Relaxed surfaces of Au7Pd8In3 (Cmmm)

Miller indices refer to the conventional cell with roughly a = 12.6 Å, b = 12.3 Å, c = 3.8 Å. A slab's termination, or an adsorbate's site, needn't be the most stable one. Unless it was free, the lattice is the bulk crystal's, which may come from another functional.

A (331) slab with CO added as an adsorbate (Au28CIn12OPd32), relaxed in RPBE with the first 36 atoms held:
74
Lattice="8.99 0 0 0.2516 14.8233 0 0 0 21.6239" pbc="T T F"
Au 8.97 9.369 5.833
In 1.581 11.896 5.807
In 7.363 6.826 5.929
Au 7.48 11.842 5.9
Au 1.317 2.006 5.978
In 4.361 1.962 5.974
Au 7.386 1.985 6.04
Au 1.454 6.898 5.96
Au 4.371 6.941 5.956
Pd 2.919 9.429 6.029
Au 4.574 11.857 5.978
Pd 3.094 14.336 6.029
Pd 2.893 4.415 6.121
Pd 5.85 4.421 6.116
Pd 8.854 4.47 6.111
Pd 6.026 9.321 6.058
Pd 6.061 14.344 6.093
Pd 9.084 14.281 6.12
In 1.388 0.196 8.319
Pd 8.844 7.582 8.288
Au 4.412 10.05 8.345
Pd 2.944 12.503 8.3
Au 4.316 0.151 8.426
Au 7.25 0.177 8.409
Pd 2.848 2.642 8.386
Pd 5.801 2.629 8.393
Au 1.342 5.142 8.414
In 4.371 5.09 8.411
Au 7.385 5.091 8.449
Pd 2.914 7.541 8.371
Pd 5.868 7.521 8.361
Au 1.443 10.013 8.359
In 7.382 9.97 8.38
Pd 6.032 12.46 8.394
Au 8.972 12.493 8.355
Pd 8.861 2.593 8.456
Pd 2.707 0.844 10.731
In 1.36 3.334 10.734
Au 1.317 8.226 10.717
In 4.376 8.212 10.707
Au 7.38 8.166 10.706
Pd 2.921 10.669 10.732
Pd 8.853 10.713 10.666
Au 1.482 13.132 10.709
Au 4.416 13.147 10.698
Pd 5.788 0.811 10.819
Au 8.755 0.821 10.766
Au 4.318 3.257 10.77
Au 7.291 3.296 10.763
Pd 8.886 5.725 10.828
Pd 2.868 5.8 10.763
Pd 5.809 5.762 10.75
Pd 5.863 10.636 10.759
In 7.336 13.119 10.798
Pd 2.933 8.887 12.998
Pd 2.912 13.788 13.024
Pd 8.893 13.862 12.996
Au 4.154 1.451 13.147
Pd 5.8 3.85 13.088
Pd 2.711 3.975 13.055
Au 7.273 6.319 13.13
Pd 8.798 8.836 13.14
Au 1.352 11.317 13.082
Au 7.419 11.4 13.144
Pd 5.872 13.815 13.092
Au 1.25 1.456 13.225
Au 4.359 6.362 13.188
In 1.394 6.462 13.205
Pd 5.931 8.904 13.204
In 4.362 11.366 13.171
In 7.149 1.4 13.333
Au 8.766 3.911 13.278
C 7.418 8.782 14.635
O 7.414 8.773 15.809

A (331) slab with CO added as an adsorbate (Au28CIn12OPd32), relaxed in RPBE with the first 36 atoms held:
74
Lattice="8.99 0 0 0.2516 14.8233 0 0 0 21.6239" pbc="T T F"
Au 8.97 9.369 5.833
In 1.581 11.896 5.807
In 7.363 6.826 5.929
Au 7.48 11.842 5.9
Au 1.317 2.006 5.978
In 4.361 1.962 5.974
Au 7.386 1.985 6.04
Au 1.454 6.898 5.96
Au 4.371 6.941 5.956
Pd 2.919 9.429 6.029
Au 4.574 11.857 5.978
Pd 3.094 14.336 6.029
Pd 2.893 4.415 6.121
Pd 5.85 4.421 6.116
Pd 8.854 4.47 6.111
Pd 6.026 9.321 6.058
Pd 6.061 14.344 6.093
Pd 9.084 14.281 6.12
In 1.388 0.196 8.319
Pd 8.844 7.582 8.288
Au 4.412 10.05 8.345
Pd 2.944 12.503 8.3
Au 4.316 0.151 8.426
Au 7.25 0.177 8.409
Pd 2.848 2.642 8.386
Pd 5.801 2.629 8.393
Au 1.342 5.142 8.414
In 4.371 5.09 8.411
Au 7.385 5.091 8.449
Pd 2.914 7.541 8.371
Pd 5.868 7.521 8.361
Au 1.443 10.013 8.359
In 7.382 9.97 8.38
Pd 6.032 12.46 8.394
Au 8.972 12.493 8.355
Pd 8.861 2.593 8.456
Pd 2.713 0.822 10.737
In 1.362 3.323 10.738
Au 7.401 8.149 10.7
Au 1.352 8.204 10.673
In 4.372 8.199 10.703
Pd 2.938 10.661 10.732
Pd 5.897 10.653 10.725
Pd 8.87 10.716 10.66
Au 4.395 13.149 10.739
Pd 5.784 0.782 10.822
Au 8.76 0.794 10.764
Au 4.326 3.248 10.774
Au 7.295 3.275 10.763
Pd 8.887 5.708 10.835
Pd 2.874 5.778 10.76
Pd 5.826 5.752 10.754
Au 1.518 13.123 10.751
In 7.341 13.098 10.799
Pd 2.893 8.838 13
Pd 5.858 8.838 12.992
Pd 8.866 8.786 13.007
Pd 8.874 13.819 12.991
Au 4.182 1.454 13.136
Pd 5.823 3.854 13.09
Pd 2.714 3.966 13.061
Au 1.325 11.246 13.072
In 4.409 11.254 13.124
Au 7.412 11.259 13.149
Pd 5.907 13.764 13.096
Au 1.244 1.471 13.197
Au 4.368 6.334 13.173
In 1.377 6.444 13.204
Au 7.284 6.373 13.162
Pd 2.919 13.74 13.224
In 7.156 1.386 13.326
Au 8.757 3.922 13.286
C 2.791 13.76 15.13
O 2.729 13.785 16.283
